Relaxed surfaces of Sn4W3Ti6MoO32 (P1)

Miller indices refer to the conventional cell with roughly a = 5.6 Å, b = 4.8 Å, c = 20.4 Å, alpha = 90.0°, beta = 94.7°, gamma = 90.0°. A slab's termination, or an adsorbate's site, needn't be the most stable one. Unless it was free, the lattice is the bulk crystal's, which may come from another functional.

A (010) slab (3 Mo, 96 O, 12 Sn, 18 Ti and 9 W atoms), relaxed in r2SCAN+rVV10 with the first 57 atoms held:
138
Lattice="5.4978 0 0 -2.2117 19.7934 0 0 0 28.602" pbc="T T F"
O 4.158 7.906 11.626
O 2.502 10.328 11.593
O 3.377 17.936 11.6
O 2.145 3.018 11.678
O 0.245 5.629 11.689
O 0.77 12.983 11.702
O 4.942 3.029 12.135
O 3.057 5.644 12.171
O 3.443 12.979 12.249
O 0.556 17.927 12.153
O 1.006 0.768 12.305
O 1.39 7.869 12.317
O -0.244 10.346 12.342
O 2.029 15.445 12.404
Sn 2.722 0 13.078
W 0.874 2.714 13.103
Ti 1.668 6.128 13.142
W 1.693 13.828 13.129
Ti 2.452 17.229 13.086
Ti -0.098 8.591 13.178
Sn 3.544 11.12 13.168
O 1.205 4.332 13.816
O 1.828 11.891 13.937
O 2.235 19.038 13.854
O 2.626 1.87 13.979
O -0.296 6.83 14.078
O 3.67 9.272 14.062
O 0.269 14.152 14.099
O -1.643 16.785 14.066
O -0.051 1.879 14.536
O 2.97 14.14 14.548
O 1.058 16.773 14.518
O 2.532 6.833 14.647
O 0.913 9.26 14.626
O -0.502 19.036 14.69
O 3.977 4.36 14.788
O -0.91 11.897 14.758
Sn 5.489 0.008 15.459
Ti 3.546 2.563 15.475
Mo 4.333 5.956 15.507
Ti 2.685 8.57 15.515
Sn 0.807 11.112 15.523
Ti -1.13 13.691 15.529
W -0.371 17.091 15.484
O 3.764 0.764 16.236
O -0.702 15.476 16.213
O 2.145 3.018 16.443
O 4.158 7.906 16.391
O 2.502 10.328 16.358
O 3.376 17.936 16.365
O 0.244 5.628 16.454
O 0.77 12.983 16.467
O 4.941 3.029 16.9
O 3.057 5.644 16.936
O 0.555 17.926 16.918
O 3.443 12.978 17.014
O 1.005 0.768 17.07
O 1.467 1.031 7.239
O 4.777 2.561 7.187
O 3.299 6.174 7.315
O 1.001 18.182 7.343
O 0.983 7.657 7.437
O 2.993 12.792 7.371
O -0.514 10.194 7.468
O 2.121 15.461 7.601
W 0.701 2.493 8.123
O 1.314 4.191 8.133
Ti 1.903 6.134 8.135
Ti 2.155 17.248 8.35
Sn 2.817 0.079 8.395
Ti -0.134 8.605 8.408
Sn 3.537 11.073 8.455
W 1.993 13.874 8.492
O 0.322 13.987 9.133
O 2.399 19.17 9.057
O 2.734 1.92 9.204
O 3.496 9.197 9.235
O 1.835 11.853 9.233
O -1.608 16.912 9.248
O -0.437 6.848 9.372
O -0.005 1.942 9.75
O 0.867 9.232 9.84
O 1.069 16.816 9.754
O 2.47 6.778 9.902
O 3.057 14.239 9.867
O -0.455 19.105 9.939
O 3.985 4.336 9.959
O -0.907 11.881 10.021
Sn 0.012 0.068 10.721
Ti 3.554 2.622 10.693
Mo 4.337 5.944 10.719
Ti 2.639 8.432 10.738
W -0.475 17.122 10.679
Sn 0.824 11.028 10.766
Ti -0.945 13.615 10.843
O -0.647 15.458 11.379
O 3.779 0.77 11.479
O 1.366 7.888 17.073
O -0.259 10.29 17.109
O 2.002 15.47 17.27
Sn 2.74 0.062 17.833
W 0.865 2.708 17.862
Ti 1.638 6.058 17.919
Ti -0.127 8.517 17.872
Sn 3.53 11.078 17.937
W 1.817 13.84 17.934
Ti 2.346 17.44 17.897
O 1.194 4.315 18.617
O 2.247 19.073 18.567
O 1.782 11.797 18.667
O 2.717 1.892 18.786
O -0.367 6.679 18.81
O 3.587 9.209 18.852
O 0.274 14.145 18.877
O -1.7 16.784 18.882
O 0.029 1.92 19.296
O 2.335 6.776 19.399
O 2.958 13.991 19.375
O -0.498 19.132 19.391
O 0.731 9.124 19.457
O -0.996 11.764 19.546
O 1.053 16.987 19.62
Ti 2.573 8.549 20.201
Sn 0.794 11.07 20.242
Ti -0.803 13.707 20.272
W -0.594 17.126 20.252
O 3.751 4.285 20.416
Mo 4.444 6.006 20.387
Ti 3.442 2.315 20.468
Sn 0.667 0.471 20.677
O -0.79 15.492 21.058
O 2.189 10.034 21.22
O 1.956 1.859 21.334
O 0.337 5.785 21.292
O 3.743 7.452 21.281
O 0.347 12.759 21.287
O 4.41 1.017 21.356
O -1.23 18.314 21.51

A (010) slab (3 Mo, 96 O, 12 Sn, 18 Ti and 9 W atoms), relaxed in r2SCAN+rVV10 with the first 58 atoms held:
138
Lattice="5.4978 0 0 -2.2117 19.7934 0 0 0 28.6153" pbc="T T F"
O 2.626 1.87 11.596
O 1.828 11.891 11.554
O -0.296 6.83 11.695
O 3.67 9.272 11.679
O 0.269 14.152 11.715
O -1.643 16.785 11.683
O 1.058 16.773 12.135
O -0.051 1.879 12.153
O 0.913 9.26 12.243
O 2.97 14.14 12.164
O 2.532 6.833 12.264
O -0.502 19.036 12.306
O 3.977 4.36 12.405
O -0.91 11.897 12.374
Sn 5.489 0.008 13.076
Ti 3.546 2.563 13.092
Mo 4.333 5.956 13.123
Ti 2.685 8.57 13.131
Sn 0.807 11.112 13.139
Ti -1.13 13.691 13.146
W -0.371 17.091 13.101
O -0.702 15.476 13.829
O 3.764 0.764 13.852
O 4.158 7.906 14.008
O 2.502 10.328 13.975
O 3.376 17.936 13.982
O 2.145 3.018 14.059
O 0.244 5.628 14.07
O 0.77 12.983 14.084
O 4.941 3.029 14.517
O 0.555 17.926 14.535
O 3.057 5.644 14.552
O 3.443 12.978 14.631
O 1.005 0.768 14.687
O 1.39 7.868 14.699
O -0.245 10.346 14.723
O 2.029 15.445 14.786
Sn 2.722 -0.001 15.46
W 0.873 2.714 15.485
Ti 1.667 6.128 15.524
Sn 3.544 11.119 15.55
W 1.693 13.827 15.511
Ti 2.452 17.229 15.468
Ti -0.099 8.591 15.56
O 1.205 4.331 16.197
O 2.235 19.038 16.236
O 1.828 11.891 16.319
O 2.625 1.869 16.361
O 3.669 9.272 16.444
O -1.643 16.784 16.448
O -0.296 6.83 16.46
O 0.269 14.152 16.48
O -0.051 1.878 16.918
O 2.969 14.14 16.929
O 1.057 16.773 16.9
O 2.532 6.832 17.029
O 0.913 9.26 17.008
O -0.502 19.036 17.071
O 1.04 16.95 7.186
O -1.016 18.641 7.238
O -0.494 12.154 7.349
O 2.454 12.807 7.327
O 5.019 1.622 7.353
O 3.07 7.059 7.44
O 1.344 9.511 7.414
O 3.88 4.366 7.678
Ti 3.944 13.418 8.038
Sn 1.166 11.418 8.142
O -1.074 15.442 8.09
W -0.354 17.137 8.141
Ti 3.86 2.576 8.357
Sn 3.19 19.714 8.389
Ti 2.442 8.581 8.486
Mo 4.011 5.963 8.585
O 3.596 0.601 9.037
O 0.185 5.807 9.149
O 2.115 2.879 9.25
O 2.664 10.413 9.193
O 3.177 17.848 9.18
O 4.171 7.981 9.366
O 0.815 12.999 9.398
O 0.415 17.779 9.718
O 4.938 2.971 9.769
O 3.488 13.024 9.816
O 0.954 0.672 9.934
O 2.947 5.575 9.932
O 1.402 7.902 9.916
O -0.151 10.443 9.9
O 2.005 15.443 9.974
W 0.996 2.691 10.69
Ti -0.206 8.806 10.677
W 1.682 13.828 10.747
Ti 2.426 17.162 10.702
Sn 0.476 19.703 10.686
Sn 3.59 11.199 10.775
Ti 1.406 6.234 10.895
O 1.153 4.351 11.378
O 2.207 19.013 11.467
O -0.895 11.909 17.149
O 4.002 4.311 17.177
Sn 3.26 19.728 17.832
Ti 3.666 2.331 17.907
Mo 4.187 5.892 17.867
Ti 2.591 8.625 17.9
Sn 0.825 11.166 17.898
Ti -1.111 13.742 17.905
W -0.363 17.09 17.864
O 3.742 0.703 18.574
O -0.686 15.478 18.621
O 2.557 10.417 18.72
O 2.211 3.024 18.842
O 0.251 5.606 18.775
O 4.17 8.019 18.783
O 3.278 17.898 18.792
O 0.88 13.116 18.882
O 3.1 5.753 19.313
O 0.463 17.883 19.296
O 0.987 0.676 19.383
O 1.474 7.977 19.388
O 3.615 13.068 19.428
O 4.949 2.837 19.569
O -0.053 10.529 19.58
Ti 1.319 6.188 20.116
W 1.102 2.72 20.221
Ti -0.34 8.561 20.222
Sn 3.626 11.211 20.244
W 1.609 13.762 20.455
O 2.25 15.507 20.469
Ti 2.571 17.491 20.486
Sn -0.155 19.359 20.66
O 1.311 4.354 20.976
O 0.104 7.037 21.174
O 3.943 9.502 21.225
O -1.443 17.971 21.337
O 1.594 18.797 21.346
O 2.309 12.297 21.372
O 0.204 13.919 21.398
O 1.758 1.535 21.473

A (010) slab (5 Mo, 160 O, 20 Sn, 30 Ti and 15 W atoms), relaxed in r2SCAN+rVV10 with the first 92 atoms held:
230
Lattice="5.4978 0 0 -2.2117 19.7934 0 0 0 38.1453" pbc="T T F"
O 4.941 3.029 14.517
O 0.555 17.926 14.535
O 3.057 5.644 14.552
O 3.443 12.978 14.631
O 1.005 0.768 14.687
O 1.39 7.868 14.699
O -0.245 10.346 14.723
O 2.029 15.445 14.786
Sn 2.722 -0.001 15.46
W 0.873 2.714 15.485
Ti 1.667 6.128 15.524
Sn 3.544 11.119 15.55
W 1.693 13.827 15.511
Ti 2.452 17.229 15.468
Ti -0.099 8.591 15.56
O 1.205 4.331 16.197
O 2.235 19.038 16.236
O 1.828 11.891 16.319
O 2.625 1.869 16.361
O 3.669 9.272 16.444
O -1.643 16.784 16.448
O -0.296 6.83 16.46
O 0.269 14.152 16.48
O -0.051 1.878 16.918
O 2.969 14.14 16.929
O 1.057 16.773 16.9
O 2.532 6.832 17.029
O 0.913 9.26 17.008
O -0.911 11.897 17.139
O -0.502 19.036 17.071
O 3.976 4.36 17.17
Sn 5.489 0.008 17.841
Ti 3.546 2.563 17.857
Mo 4.333 5.956 17.888
Ti 2.684 8.569 17.896
Sn 0.806 11.112 17.904
Ti -1.131 13.69 17.911
W -0.372 17.09 17.866
O 3.763 0.764 18.617
O -0.703 15.476 18.594
O 2.501 10.328 18.74
O 3.376 17.935 18.747
O 2.144 3.018 18.824
O 0.244 5.628 18.835
O 4.157 7.906 18.773
O 0.769 12.983 18.849
O 4.941 3.029 19.282
O 3.056 5.643 19.317
O 0.555 17.926 19.3
O 3.442 12.978 19.396
O 1.005 0.767 19.452
O 1.389 7.868 19.464
O -0.245 10.346 19.488
O 2.028 15.444 19.551
Sn 2.721 -0.001 20.225
W 0.873 2.714 20.25
Ti 2.451 17.228 20.233
Ti 1.667 6.128 20.289
Ti -0.099 8.59 20.325
Sn 3.543 11.119 20.315
W 1.692 13.827 20.276
O 1.205 4.331 20.962
O 2.235 19.037 21.001
O 2.625 1.869 21.126
O 1.827 11.89 21.084
O -0.297 6.83 21.225
O 3.669 9.272 21.209
O 0.268 14.152 21.245
O -1.644 16.784 21.213
O -0.052 1.878 21.683
O 2.969 14.139 21.694
O 1.057 16.772 21.665
O 2.531 6.832 21.794
O 0.912 9.259 21.773
O -0.503 19.036 21.836
O 3.976 4.36 21.935
O -0.911 11.897 21.904
Sn 5.488 0.007 22.606
Ti 3.545 2.562 22.622
W -0.372 17.09 22.631
Mo 4.332 5.955 22.653
Ti 2.684 8.569 22.661
Sn 0.806 11.111 22.669
Ti -1.131 13.69 22.676
O 3.763 0.763 23.382
O -0.703 15.476 23.359
O 4.157 7.905 23.538
O 2.501 10.327 23.505
O 3.375 17.935 23.512
O 2.144 3.017 23.589
O 0.243 5.628 23.601
O 0.769 12.982 23.614
O 1.043 16.927 7.207
O -1.034 18.606 7.235
O 4.976 1.546 7.299
O 3.112 7.109 7.383
O 1.335 9.565 7.425
O -0.526 12.204 7.434
O 2.38 12.833 7.378
O 3.813 4.298 7.559
Ti 3.878 13.459 8.058
O -1.103 15.444 8.089
W -0.36 17.124 8.149
Sn 1.126 11.439 8.226
Ti 3.836 2.515 8.308
Mo 3.96 5.885 8.441
Sn 3.158 19.672 8.376
Ti 2.434 8.621 8.473
O 0.134 5.843 8.944
O 3.573 0.569 9.029
O 2.094 2.843 9.17
O 2.665 10.438 9.228
O 3.161 17.822 9.199
O 4.115 8.053 9.387
O 0.815 12.993 9.535
O 4.924 2.956 9.691
O 0.396 17.764 9.731
O 2.926 5.57 9.83
O 3.494 13.076 9.848
O 0.93 0.648 9.9
O 1.368 7.908 9.854
O -0.111 10.454 9.897
O 1.993 15.441 10.014
W 0.99 2.681 10.624
Ti -0.244 8.757 10.608
Ti 2.409 17.161 10.731
Sn 0.441 19.691 10.688
Sn 3.66 11.251 10.768
W 1.695 13.852 10.846
Ti 1.408 6.229 10.856
O 1.136 4.343 11.293
O 2.589 1.86 11.547
O 2.178 19.007 11.467
O -0.269 6.79 11.621
O 1.945 11.935 11.65
O 3.737 9.367 11.718
O -1.64 16.764 11.695
O 0.304 14.227 11.847
O -0.048 1.888 12.085
O 2.468 6.842 12.186
O 0.972 9.256 12.24
O 3.045 14.195 12.202
O 1.022 16.769 12.163
O -0.532 19.041 12.32
O 3.933 4.401 12.424
O -0.844 11.933 12.382
Sn 5.462 0.035 13.046
Ti 2.619 8.644 13.047
Ti 3.557 2.587 13.068
Sn 0.835 11.108 13.135
W -0.412 17.083 13.125
Mo 4.334 6.006 13.158
Ti -1.091 13.727 13.194
O 3.75 0.79 13.837
O 4.153 7.848 13.935
O -0.717 15.501 13.92
O 2.152 3.017 14.044
O 0.262 5.613 14.038
O 2.508 10.309 14.005
O 3.359 17.96 13.982
O 0.779 12.964 14.112
O 4.954 3.025 24.065
O 3.04 5.657 24.083
O 0.55 17.927 24.054
O 0.993 0.778 24.223
O 3.453 12.984 24.162
O 1.385 7.873 24.254
O -0.232 10.337 24.253
O 2.029 15.441 24.252
W 0.893 2.723 25.03
Ti 1.631 6.165 25.03
W 1.707 13.842 25.02
Ti 2.435 17.202 24.969
Sn 0.493 19.791 24.978
Ti -0.185 8.533 25.149
Sn 3.581 11.121 25.068
O 1.21 4.34 25.733
O 2.213 19.026 25.725
O 1.864 11.908 25.835
O 2.625 1.857 25.923
O -0.311 6.851 26.013
O 3.676 9.277 25.978
O 0.274 14.168 25.976
O -1.691 16.748 25.967
O 1.067 16.729 26.401
O -0.05 1.886 26.486
O 2.938 14.18 26.455
O -0.542 18.969 26.53
O 2.569 6.838 26.583
O 0.94 9.307 26.57
O 3.978 4.315 26.737
O -0.878 11.929 26.667
W -0.363 17.069 27.35
Sn 3.246 19.706 27.328
Mo 4.12 5.886 27.446
Sn 0.852 11.204 27.42
Ti -1.121 13.753 27.403
Ti 3.681 2.31 27.459
Ti 2.542 8.639 27.462
O 3.732 0.672 28.108
O -0.69 15.471 28.134
O 0.223 5.627 28.318
O 4.154 8.028 28.345
O 2.572 10.434 28.265
O 3.273 17.885 28.298
O 2.211 3.024 28.382
O 0.887 13.137 28.397
O 0.454 17.874 28.773
O 0.987 0.662 28.872
O 3.075 5.733 28.896
O 1.472 7.971 28.937
O 3.615 13.086 28.932
O 4.931 2.817 29.106
O -0.039 10.551 29.099
W 1.093 2.709 29.745
Ti 1.267 6.177 29.681
Ti -0.348 8.588 29.755
Sn 3.65 11.241 29.771
W 1.612 13.776 29.976
O 2.257 15.514 29.996
Ti 2.595 17.487 29.998
Sn -0.141 19.351 30.137
O 1.275 4.341 30.515
O 0.076 7.05 30.72
O 3.962 9.542 30.769
O -1.418 17.969 30.843
O 1.603 18.792 30.832
O 2.327 12.324 30.896
O 0.201 13.924 30.914
O 1.757 1.516 30.977

A (010) slab (5 Mo, 160 O, 20 Sn, 30 Ti and 15 W atoms), relaxed in r2SCAN+rVV10 with the first 92 atoms held:
230
Lattice="5.4978 0 0 -2.2117 19.7934 0 0 0 38.132" pbc="T T F"
O -0.051 1.879 14.536
O 2.97 14.14 14.548
O 1.058 16.773 14.518
O 2.532 6.833 14.647
O 0.913 9.26 14.626
O -0.502 19.036 14.69
O 3.977 4.36 14.788
O -0.91 11.897 14.758
Sn 5.489 0.008 15.459
Ti 3.546 2.563 15.475
Mo 4.333 5.956 15.507
Ti 2.685 8.57 15.515
Sn 0.807 11.112 15.523
Ti -1.13 13.691 15.529
W -0.371 17.091 15.484
O 3.764 0.764 16.236
O -0.702 15.476 16.213
O 2.145 3.018 16.443
O 4.158 7.906 16.391
O 2.502 10.328 16.358
O 3.376 17.936 16.365
O 0.244 5.628 16.454
O 0.77 12.983 16.467
O 4.941 3.029 16.9
O 3.057 5.644 16.936
O 0.555 17.926 16.918
O 3.443 12.978 17.014
O 1.005 0.768 17.07
O 1.39 7.868 17.082
O -0.245 10.346 17.107
O 2.029 15.445 17.169
Sn 2.722 -0.001 17.843
W 0.873 2.714 17.868
Ti 1.667 6.128 17.907
Ti -0.099 8.591 17.943
Sn 3.544 11.119 17.933
W 1.693 13.827 17.894
Ti 2.452 17.229 17.851
O 1.205 4.331 18.581
O 2.235 19.038 18.619
O 2.625 1.869 18.744
O 1.828 11.891 18.702
O -0.296 6.83 18.843
O 3.669 9.272 18.827
O -1.643 16.784 18.831
O 0.269 14.152 18.864
O -0.051 1.878 19.301
O 2.969 14.14 19.313
O 1.057 16.773 19.283
O 2.532 6.832 19.412
O 0.913 9.26 19.391
O -0.911 11.897 19.523
O -0.502 19.036 19.455
O 3.976 4.36 19.553
Sn 5.489 0.008 20.224
Ti 3.546 2.563 20.24
W -0.372 17.09 20.249
Mo 4.333 5.956 20.272
Ti 2.684 8.569 20.28
Sn 0.806 11.112 20.288
Ti -1.131 13.69 20.294
O 3.763 0.764 21.001
O -0.703 15.476 20.978
O 2.501 10.328 21.123
O 3.376 17.935 21.13
O 2.144 3.018 21.208
O 0.244 5.628 21.219
O 4.157 7.906 21.156
O 0.769 12.983 21.232
O 4.941 3.029 21.665
O 3.056 5.643 21.701
O 0.555 17.926 21.683
O 1.005 0.767 21.835
O 1.389 7.868 21.847
O 3.442 12.978 21.779
O -0.245 10.346 21.872
O 2.028 15.444 21.934
Sn 2.721 -0.001 22.608
W 0.873 2.714 22.633
Ti 2.451 17.228 22.616
Ti 1.667 6.128 22.672
Ti -0.099 8.59 22.708
Sn 3.543 11.119 22.698
W 1.692 13.827 22.659
O 1.205 4.331 23.346
O 2.235 19.037 23.384
O 2.625 1.869 23.51
O 1.827 11.89 23.467
O -0.297 6.83 23.608
O 3.669 9.272 23.592
O 0.268 14.152 23.629
O -1.644 16.784 23.596
O 1.489 1.066 7.248
O 4.789 2.59 7.207
O 2.989 12.762 7.346
O 1.031 18.22 7.311
O 3.35 6.23 7.359
O 0.978 7.628 7.474
O -0.523 10.156 7.471
O 2.143 15.467 7.568
W 0.715 2.513 8.139
O 1.347 4.205 8.141
Ti 1.942 6.138 8.159
Ti 2.167 17.256 8.313
Sn 2.844 0.098 8.389
Ti -0.144 8.589 8.431
Sn 3.54 11.058 8.459
W 2.014 13.874 8.456
O 0.337 13.974 9.067
O 2.415 19.189 9.055
O 2.756 1.937 9.226
O 1.854 11.838 9.239
O -1.595 16.926 9.191
O 3.491 9.174 9.252
O -0.431 6.849 9.448
O 1.077 16.823 9.706
O 0.013 1.963 9.767
O 3.076 14.236 9.83
O 2.472 6.751 9.945
O 0.863 9.231 9.857
O -0.441 19.123 9.915
O 3.991 4.344 9.999
O -0.886 11.868 9.998
W -0.476 17.119 10.632
Sn 0.038 0.074 10.72
Ti 3.556 2.624 10.722
Ti 2.612 8.428 10.749
Mo 4.333 5.941 10.774
Sn 0.838 11.04 10.781
Ti -0.914 13.612 10.814
O -0.63 15.462 11.334
O 3.798 0.781 11.482
O 2.517 10.299 11.605
O 3.405 17.929 11.565
O 2.114 3.035 11.688
O 0.243 5.609 11.75
O 4.116 7.916 11.688
O 0.797 13.009 11.655
O 0.547 17.919 12.099
O 4.948 3.041 12.165
O 3.041 5.61 12.227
O 3.511 13.003 12.212
O 1.014 0.76 12.329
O 1.356 7.871 12.322
O -0.231 10.365 12.361
O 2.057 15.437 12.396
W 0.89 2.738 13.119
Ti 1.653 6.101 13.15
W 1.721 13.837 13.147
Ti 2.439 17.243 13.08
Sn 0.522 19.783 13.053
Ti -0.125 8.564 13.177
Sn 3.54 11.095 13.151
O 2.242 19.019 13.843
O 1.207 4.328 13.882
O 1.834 11.918 13.91
O 2.634 1.855 13.982
O -0.303 6.839 14.095
O 3.675 9.289 14.085
O 0.272 14.164 14.069
O -1.654 16.786 14.055
O -0.044 1.87 24.055
O 2.985 14.127 24.083
O 1.048 16.772 24.068
O 3.982 4.345 24.235
O 2.525 6.832 24.168
O 0.913 9.293 24.159
O -0.492 19.021 24.228
O -0.906 11.896 24.31
Sn 0.005 0.003 24.983
Ti 3.567 2.582 24.972
Mo 4.311 5.913 25.019
Ti 2.645 8.566 25.006
W -0.387 17.083 25.028
Sn 0.824 11.152 25.104
Ti -1.103 13.684 25.065
O 3.782 0.768 25.725
O -0.713 15.473 25.758
O 0.255 5.596 25.916
O 4.115 7.903 25.922
O 2.514 10.323 25.887
O 3.373 17.936 25.929
O 2.196 3.052 25.957
O 0.791 13.004 26.058
O 4.938 3.064 26.397
O 3.093 5.611 26.427
O 1.047 0.825 26.53
O 0.544 17.906 26.491
O 1.339 7.867 26.567
O -0.255 10.291 26.649
O 3.441 12.982 26.573
O 2.015 15.48 26.837
Sn 2.753 0.074 27.333
W 0.872 2.726 27.346
Ti 1.638 6.063 27.407
Ti -0.157 8.504 27.369
Sn 3.531 11.079 27.473
W 1.849 13.852 27.507
Ti 2.336 17.45 27.457
O 1.205 4.33 28.111
O 2.256 19.102 28.1
O 1.794 11.795 28.224
O 2.726 1.905 28.286
O -0.36 6.657 28.302
O 3.586 9.205 28.381
O -1.701 16.786 28.433
O 0.302 14.149 28.453
O 0.046 1.935 28.774
O 2.341 6.765 28.873
O -0.499 19.146 28.886
O 0.729 9.102 28.967
O 2.981 13.995 28.951
O -0.99 11.761 29.084
O 1.067 17.006 29.165
Ti 2.557 8.537 29.712
Sn 0.787 11.048 29.773
Ti -0.779 13.704 29.835
W -0.585 17.132 29.79
O 3.757 4.287 29.926
Mo 4.458 5.997 29.89
Ti 3.425 2.322 29.973
Sn 0.659 0.479 30.16
O -0.765 15.506 30.61
O 4.406 1.029 30.84
O 1.938 1.869 30.835
O 0.356 5.787 30.792
O 3.731 7.425 30.781
O 2.176 10.002 30.75
O 0.351 12.73 30.843
O -1.226 18.338 31.024
